Relaxed surfaces of WZr15N16O9 (R3)

Miller indices refer to the conventional cell with roughly a = 14.2 Å, c = 8.7 Å. A slab's termination, or an adsorbate's site, needn't be the most stable one. Unless it was free, the lattice is the bulk crystal's, which may come from another functional.

A (0001) slab (64 N, 36 O, 4 W and 60 Zr atoms), relaxed in PBEsol with the first 76 atoms held:
164
Lattice="14.2559 0 0 7.128 12.346 0 0 0 25.6018" pbc="T T F"
O 17.619 5.937 10.634
O 10.588 6.465 10.634
O 14.561 12.29 10.634
N 10.413 0.038 10.71
N 1.954 3.309 10.71
N 9.017 8.999 10.71
N 8.702 2.945 10.828
N 5.327 3.337 10.828
N 7.354 6.064 10.828
N 0 0 10.863
Zr 6.9 1.963 11.232
Zr 3.612 2.122 11.208
Zr 10.613 2.067 11.208
Zr 9.106 4.994 11.232
Zr 5.378 5.389 11.232
Zr 12.541 5.473 11.151
Zr 17.502 8.125 11.151
Zr 7.159 8.157 11.208
Zr 12.725 11.095 11.151
Zr 14.578 2.026 11.502
Zr 15.741 5.237 11.527
Zr 10.921 8.442 11.527
Zr 16.106 11.013 11.527
Zr 8.721 11.054 11.502
Zr 19.468 11.612 11.502
W 14.256 8.231 11.827
O 2.115 0.823 11.925
O 12.486 1.42 11.925
O 6.783 10.103 11.925
O 5.202 0.779 11.996
O 10.98 4.115 11.996
O 5.202 7.451 11.996
N 13.886 4.171 12.095
N 17.956 9.94 12.095
N 10.925 10.581 12.095
N 12.587 7.186 12.283
N 15.995 7.308 12.283
N 14.186 10.198 12.283
N 7.178 2.3 13.319
N 5.531 4.98 13.319
N 8.675 5.067 13.319
O 10.491 1.821 13.543
O 3.46 2.35 13.543
O 7.433 8.175 13.543
N 16.145 4.883 13.62
N 10.413 8.269 13.62
N 16.21 11.54 13.62
N 14.482 1.949 13.737
N 8.702 11.176 13.737
N 19.583 11.568 13.737
N 14.256 8.231 13.773
Zr 1.978 0.879 14.141
Zr 12.506 1.274 14.141
Zr 5.413 1.357 14.061
Zr 10.374 4.009 14.061
Zr 14.287 4.042 14.118
Zr 5.597 6.979 14.061
Zr 6.9 10.194 14.141
Zr 10.613 10.298 14.118
Zr 17.868 10.352 14.118
Zr 8.613 1.122 14.437
Zr 3.793 4.326 14.437
Zr 8.978 6.898 14.437
Zr 15.849 6.938 14.411
Zr 12.34 7.497 14.411
Zr 14.578 10.257 14.411
W 7.128 4.115 14.737
O 13.911 5.988 14.835
O 16.37 9.053 14.835
O 12.486 9.651 14.835
O 3.852 0 14.905
O 12.33 3.336 14.905
O 5.202 9.01 14.905
N 6.758 0.056 15.005
N 10.828 5.825 15.005
N 3.798 6.465 15.005
N 12.731 0.816 7.726
N 1.469 0.913 7.726
O 14.435 4.194 7.747
O 10.67 10.094 7.747
O 17.662 10.404 7.747
N 7.184 10.617 7.726
N 7.128 4.115 7.825
N 8.928 0.841 7.92
N 3.392 4.193 7.92
N 15.899 7.102 7.91
N 9.063 7.312 7.92
N 12.457 7.372 7.91
N 14.412 10.218 7.91
Zr 12.829 2.809 8.315
Zr 19.665 9.706 8.315
Zr 10.274 12.177 8.315
Zr 14.088 6.132 8.352
Zr 16.157 9.134 8.352
Zr 12.523 9.425 8.352
Zr 17.62 6.093 8.539
Zr 10.723 6.387 8.539
Zr 14.426 12.213 8.539
Zr 10.894 0.229 8.573
Zr 1.879 2.797 8.573
Zr 8.618 2.827 8.626
Zr 5.268 3.469 8.626
Zr 7.498 6.05 8.626
Zr 8.611 9.32 8.573
W 0 0 8.833
O 6.695 1.844 9.051
O 9.312 4.876 9.051
O 5.377 5.626 9.051
N 3.711 1.707 9.203
N 10.922 2.36 9.203
O 12.293 4.909 9.162
O 18.114 8.191 9.162
N 6.751 8.279 9.203
O 12.361 11.592 9.162
N 14.192 2.123 9.482
N 19.577 11.229 9.482
N 8.999 11.339 9.482
N 14.323 6.446 10.444
N 12.676 9.065 10.444
N 15.768 9.182 10.444
N 5.431 3.068 15.217
N 8.883 3.169 15.217
N 7.07 6.109 15.217
N 1.579 0.929 16.202
N 12.662 0.903 16.202
N 7.143 10.514 16.202
N 9.019 0.716 16.525
O 14.571 4.007 16.46
N 3.238 4.177 16.525
N 9.126 7.453 16.525
O 10.441 10.07 16.46
O 17.756 10.615 16.46
N 7.128 4.115 16.635
N 15.773 7.007 16.753
N 12.438 7.529 16.753
N 14.557 10.156 16.753
Zr 13.944 5.988 16.854
Zr 16.354 9.082 16.854
Zr 12.47 9.622 16.854
Zr 7.07 0.014 16.993
Zr 10.709 6.116 16.993
Zr 3.605 6.216 16.993
Zr 12.707 2.869 17.114
Zr 19.674 9.57 17.114
Zr 10.387 12.253 17.114
Zr 11.063 0.296 17.274
Zr 1.853 2.617 17.274
Zr 8.788 2.791 17.261
Zr 5.15 3.34 17.261
Zr 7.445 6.216 17.261
Zr 8.468 9.433 17.274
W 0 0 17.532
O 12.365 4.929 17.68
O 18.061 8.244 17.68
O 12.342 11.519 17.68
N 3.682 1.806 17.834
O 6.907 1.878 17.844
N 10.851 2.286 17.834
O 9.176 5.043 17.844
O 5.301 5.425 17.844
N 6.851 8.254 17.834
N 14.266 1.793 18.201
N 8.675 11.441 18.201
N 19.826 11.458 18.201

A (01-12) slab (48 N, 27 O, 3 W and 45 Zr atoms), relaxed in PBEsol with the first 46 atoms held:
123
Lattice="8.7298 0 0 0 14.2559 0 0 0 27.261" pbc="T T F"
N 8.062 0.37 11.459
N 3.703 3.843 11.531
O 3.589 6.823 11.49
Zr 5.841 13.934 11.615
N 3.718 0 11.688
O 5.411 1.77 12.216
N 0.584 5.581 12.315
N 0.502 8.725 12.344
Zr 2.635 8.659 12.377
O 4.848 12.141 12.415
Zr 3.239 1.916 12.535
O 4.83 9.054 12.496
N 0.512 12.367 12.659
Zr 2.713 12.662 12.721
Zr 2.683 5.278 12.758
N 6.705 7.078 13.237
O 1.958 0.345 13.437
Zr 8.564 3.882 13.367
N 2.465 10.458 13.438
O 6.827 10.796 13.432
Zr 8.614 14.225 13.409
O 6.329 3.765 13.608
Zr 0.258 10.463 13.615
N 1.86 3.428 13.651
N 2.166 7.198 13.742
N 6.513 14.029 13.749
W 0.16 7.128 13.969
Zr 6.064 8.843 14.25
Zr 6.012 1.75 14.354
O 8.211 1.926 14.387
Zr 5.639 12.278 14.486
N 3.877 5.174 14.556
N 3.943 1.801 14.657
N 8.171 5.389 14.706
Zr 5.967 5.643 14.683
N 8.057 8.797 14.746
N 3.573 12.682 14.788
Zr 2.923 3.516 15.421
Zr 2.872 10.771 15.439
Zr 2.782 0.228 15.496
O 5.066 10.404 15.499
N 5.152 7.498 15.574
N 0.793 10.971 15.646
O 0.679 13.951 15.605
Zr 2.931 6.806 15.73
N 0.808 7.128 15.803
N 6.289 7.103 7.395
Zr 8.211 6.856 7.564
N 3.637 12.309 7.92
O 8.077 8.868 8.129
O 7.693 5.095 8.288
O 7.501 1.484 8.434
Zr 5.509 1.586 8.443
N 3.374 1.554 8.458
N 3.47 5.288 8.609
Zr 5.439 12.397 8.622
Zr 5.581 5.52 8.691
Zr 6.081 8.868 8.66
Zr 2.744 11.051 9.233
N 5.358 3.352 9.347
N 1.073 14.125 9.308
N 0.694 6.924 9.387
O 4.788 7.5 9.4
N 4.909 10.489 9.418
Zr 3.063 3.346 9.503
O 0.976 3.703 9.459
O 0.61 10.815 9.54
Zr 2.81 6.876 9.599
N 5.133 14.188 9.554
W 2.892 0.227 9.861
Zr 0.109 1.626 9.962
Zr 0.236 8.915 10.156
O 2.432 8.975 10.225
Zr 8.548 5.095 10.298
N 6.842 12.245 10.481
N 6.413 5.564 10.637
N 6.864 8.859 10.57
N 2.512 12.416 10.592
Zr 0.201 12.705 10.579
N 2.115 1.758 10.743
Zr 5.864 10.708 11.343
O 7.931 3.312 11.383
Zr 5.773 3.625 11.374
Zr 5.725 7.343 11.457
N 6.52 12.581 16.339
N 6.334 1.572 16.397
O 2.466 8.888 16.398
Zr 8.463 1.486 16.53
O 1.92 1.934 16.612
O 1.951 5.018 16.562
Zr 0.276 9.109 16.565
N 6.346 5.293 16.792
Zr 8.444 5.493 16.787
Zr 8.544 12.514 16.929
N 3.825 14.234 17.254
N 8.34 3.379 17.439
O 4.005 3.674 17.505
O 7.801 7.547 17.518
Zr 5.676 11.075 17.545
O 3.49 10.937 17.639
Zr 5.665 7.115 17.738
N 7.738 10.515 17.847
W 5.957 0.08 17.88
Zr 6.129 3.33 17.875
N 7.893 0.087 17.956
N 3.555 6.871 18.005
Zr 3.131 8.967 18.287
O 5.162 9.09 18.309
Zr 2.706 4.981 18.427
Zr 3.245 1.653 18.56
N 1.155 12.126 18.59
Zr 3.233 12.925 18.744
N 5.397 12.678 18.85
N 5.354 1.459 18.909
N 0.632 5.595 18.943
N 1.15 8.987 19.165
Zr 0 3.631 19.398
Zr 8.431 7.325 19.393
Zr 0.135 10.769 19.436
O 2.176 3.346 19.507
N 6.82 3.801 19.667
O 6.56 7.087 19.684
N 2.695 0.242 19.758

A (3-1-21) slab (48 N, 27 O, 3 W and 45 Zr atoms), relaxed in PBEsol with the first 60 atoms held:
123
Lattice="8.7298 0 0 0.0009 14.2549 0 0 0 29.5934" pbc="T T F"
O 1.921 1.846 11.795
N 6.629 12.274 11.78
O 6.33 5.366 11.885
Zr 8.565 5.634 11.866
N 6.484 8.802 11.967
N 2.243 12.657 11.986
Zr 3.155 0.221 12.489
Zr 2.924 3.671 12.577
N 0.695 10.376 12.615
Zr 2.795 10.768 12.614
N 5.148 14.024 12.697
Zr 2.684 6.858 12.771
N 0.585 7.394 12.812
O 4.869 10.932 12.954
N 8.285 1.732 13.482
O 3.59 8.729 13.475
Zr 6.079 1.581 13.575
N 3.878 5.249 13.579
O 8.322 12.701 13.577
O 3.918 1.907 13.772
N 8.172 5.228 13.841
Zr 5.693 9.09 13.882
Zr 6.15 12.498 13.863
Zr 5.968 5.374 14.05
O 1.938 3.46 14.428
O 2.157 14.175 14.465
N 6.706 7.343 14.569
Zr 0.193 10.84 14.629
N 6.332 3.361 14.746
Zr 8.693 0.156 14.754
N 6.854 10.603 14.825
O 2.392 10.9 14.798
N 2.167 6.966 14.926
N 6.613 0.076 15.03
Zr 8.533 3.455 15.032
W 0.161 6.735 14.978
N 0.503 8.941 15.549
Zr 2.635 8.879 15.508
Zr 2.73 1.735 15.582
Zr 2.932 5.049 15.58
N 4.772 12.287 15.73
N 0.809 5.147 15.896
O 4.831 8.974 15.91
O 0.51 12.494 16.001
Zr 2.745 12.761 15.982
N 0.664 1.675 16.083
N 5.152 5.53 16.102
Zr 6.065 7.349 16.604
N 3.604 3.249 16.73
Zr 5.704 3.64 16.729
Zr 5.834 10.799 16.692
N 8.058 6.896 16.812
N 3.494 0.266 16.927
Zr 5.594 13.986 16.886
O 7.779 3.805 17.069
O 6.5 1.602 17.59
N 2.465 8.86 17.597
O 2.502 5.574 17.692
Zr 0.259 8.709 17.69
N 6.788 12.377 17.695
N 7.671 12.413 7.618
O 3.614 12.998 7.867
Zr 5.677 13.032 7.955
O 1.59 9.554 8.435
Zr 0.118 10.926 8.496
Zr 8.488 14.068 8.809
N 6.431 0.341 8.925
O 0.887 1.525 9.258
O 5.692 5.473 9.329
N 5.291 8.929 9.346
Zr 3.273 8.867 9.52
N 0.985 12.429 9.48
N 5.297 12.345 9.784
Zr 3.131 12.568 9.775
Zr 2.819 1.911 9.922
O 7.927 10.476 10.234
N 3.806 0.272 10.431
O 7.969 7.09 10.438
Zr 5.725 7.216 10.402
Zr 5.949 3.955 10.512
N 3.434 10.54 10.644
N 3.966 3.336 10.741
O 8.057 3.766 10.709
N 3.634 7.432 10.932
Zr 5.602 10.538 10.857
W 6.076 13.925 10.892
N 8.085 14.114 10.86
Zr 8.421 1.882 11.348
N 6.332 1.756 11.481
Zr 8.415 8.754 11.512
Zr 0.065 12.15 11.475
N 1.774 5.108 11.86
O 6.853 9.137 17.815
Zr 0.438 5.406 17.918
Zr 8.653 2.115 17.951
N 2.399 12.447 18.078
Zr 0.186 12.479 18.091
O 4.811 10.59 18.513
Zr 3.067 3.574 18.623
O 5.026 7.192 18.55
N 0.589 0.204 18.669
N 1.022 3.519 18.881
O 5.182 3.674 18.947
Zr 2.854 7.369 18.862
N 0.808 7.186 19.044
N 0.579 10.542 18.999
Zr 2.76 10.477 19.098
W 3.156 14.005 19.144
N 5.086 13.977 19.119
N 3.382 1.638 19.379
Zr 5.575 1.747 19.433
Zr 5.494 8.927 19.535
Zr 5.889 12.061 19.66
N 3.524 8.892 20.165
N 7.886 12.673 20.305
O 7.353 1.657 20.398
N 3.784 12.135 20.383
Zr 0.047 0.215 20.538
N 6.557 10.273 20.713
Zr 8.5 10.828 20.84
N 2.081 14.116 20.969
Zr 2.732 12.547 21.937
O 1.294 11.252 22.152

A (40-41) slab (64 N, 36 O, 4 W and 60 Zr atoms), relaxed in PBEsol with the first 75 atoms held:
164
Lattice="14.2559 0 0 7.128 12.3448 0 0 0 25.8122" pbc="T T F"
N 7.058 3.888 10.716
O 18.108 10.361 10.705
N 12.587 6.999 10.786
N 6.758 10.286 10.791
N 15.995 7.039 10.901
O 5.202 7.358 10.941
N 3.798 4.192 11.014
O 5.358 1.299 11.051
Zr 8.978 4.872 11.233
Zr 5.597 5.253 11.184
Zr 14.028 2.134 11.331
Zr 15.849 4.909 11.262
Zr 7.159 8.335 11.343
Zr 17.502 8.378 11.294
Zr 16.234 11.374 11.279
Zr 3.485 2.191 11.422
Zr 7.45 1.9 11.481
Zr 10.74 2.209 11.473
W 14.256 7.776 11.619
Zr 8.613 11.176 11.607
Zr 10.921 8.129 11.718
Zr 12.506 11.506 11.652
Zr 19.669 11.609 11.704
Zr 12.34 5.095 11.789
N 9.017 9.085 11.971
N 12.659 9.401 11.961
N 15.803 9.43 12.043
O 10.491 12.252 11.968
N 15.83 2.842 12.123
O 7.433 6.14 12.139
N 14.482 12.111 12.153
N 14.306 0.278 12.345
N 14.256 5.942 12.268
N 10.413 6.099 12.253
N 9.082 3.074 12.427
O 10.588 0.083 12.466
N 12.455 2.972 12.492
N 17.956 8.093 13.32
O 5.202 5.134 13.38
O 16.37 5.215 13.397
O 6.783 8.308 13.417
O 3.852 2.131 13.615
N 14.186 8.003 13.626
N 6.758 2.056 13.701
N 19.715 11.114 13.696
N 8.867 11.154 13.811
N 10.925 8.307 13.924
O 12.33 11.473 13.851
O 12.486 5.414 13.961
Zr 16.106 8.987 14.143
Zr 12.725 9.368 14.094
Zr 3.246 0.149 14.204
Zr 1.978 3.144 14.189
Zr 6.9 6.249 14.241
Zr 8.721 9.024 14.172
Zr 7.159 0.106 14.253
Zr 10.613 6.306 14.332
Zr 14.578 6.015 14.391
Zr 17.868 6.324 14.383
Zr 8.613 2.947 14.517
W 7.128 11.891 14.529
Zr 12.506 3.276 14.562
Zr 5.413 3.38 14.613
Zr 18.049 12.245 14.628
Zr 19.468 9.21 14.699
N 9.017 0.856 14.881
N 12.659 1.171 14.871
O 10.491 4.022 14.878
N 1.547 1.2 14.953
N 8.702 6.957 15.032
O 14.561 10.255 15.049
N 14.482 3.881 15.063
N 7.128 10.057 15.178
N 17.541 10.214 15.162
N 7.178 4.393 15.255
O 14.421 12.083 7.393
N 10.69 12.3 7.537
O 9.016 9.275 7.59
O 12.406 9.29 7.652
N 8.813 2.899 7.806
O 12.495 3.104 7.817
O 10.872 6.253 7.804
N 7.047 12.122 7.815
N 5.55 3.034 7.897
N 10.904 0.065 8.031
N 13.929 6.137 8.005
O 19.665 9.532 8.049
Zr 8.817 0.704 8.333
Zr 12.707 1.099 8.349
Zr 10.739 10.468 8.334
Zr 1.807 0.622 8.445
Zr 10.317 4.311 8.396
Zr 14.15 4.212 8.516
Zr 9.23 7.375 8.477
Zr 13.949 10.449 8.518
Zr 7.375 10.193 8.627
Zr 17.9 10.495 8.648
Zr 5.049 1.057 8.72
Zr 12.564 7.487 8.745
W 7.187 3.34 8.76
Zr 15.701 7.058 8.835
Zr 3.808 4.054 8.916
Zr 5.365 7.502 8.881
O 17.522 8.185 8.866
N 16.15 4.895 8.983
N 5.296 5.52 9.031
N 8.719 5.343 9.142
N 15.938 10.971 9.237
N 7.123 1.591 9.345
N 3.268 2.011 9.343
O 14.579 2.043 9.261
N 7.342 7.954 9.268
N 14.332 8.486 9.464
N 9.105 11.265 9.525
N 12.416 11.304 9.518
O 10.573 8.337 9.564
N 10.842 3.948 10.335
O 12.334 1.009 10.413
O 9.281 1.085 10.443
O 13.89 4.23 10.476
O 3.469 4.217 15.346
N 16.204 7.2 15.286
N 5.31 7.065 15.418
O 12.334 9.259 16.196
N 10.807 12.185 16.23
O 6.796 0.191 16.318
O 9.274 9.273 16.28
N 5.453 2.779 16.489
N 13.872 6.117 16.524
O 10.977 6.179 16.451
N 7.02 12.102 16.478
N 8.949 2.838 16.6
O 12.249 3.305 16.834
N 10.985 0.078 16.877
Zr 12.777 1.178 16.923
O 19.58 9.548 16.87
Zr 10.279 4.225 16.968
Zr 8.631 0.794 17.092
Zr 14.467 4.171 17.112
Zr 1.868 0.748 17.172
Zr 9.087 7.225 17.215
Zr 7.517 10.034 17.206
Zr 17.637 10.392 17.209
W 7.111 3.819 17.349
Zr 12.559 7.591 17.302
Zr 14.03 10.393 17.276
Zr 3.842 3.924 17.441
Zr 15.812 7.066 17.359
Zr 5.076 0.897 17.518
Zr 5.417 7.266 17.496
Zr 10.723 10.386 17.511
O 14.504 2.164 17.728
N 16.224 5.024 17.702
N 8.6 5.199 17.735
O 17.66 8.008 17.807
N 15.853 11.16 17.828
N 5.623 5.11 17.87
N 7.288 8.014 17.892
N 3.359 2.016 18.017
N 14.299 8.401 17.982
O 10.755 8.177 18.18
N 8.978 11.237 18.153
N 7.218 2.236 18.287
N 12.451 11.257 18.269
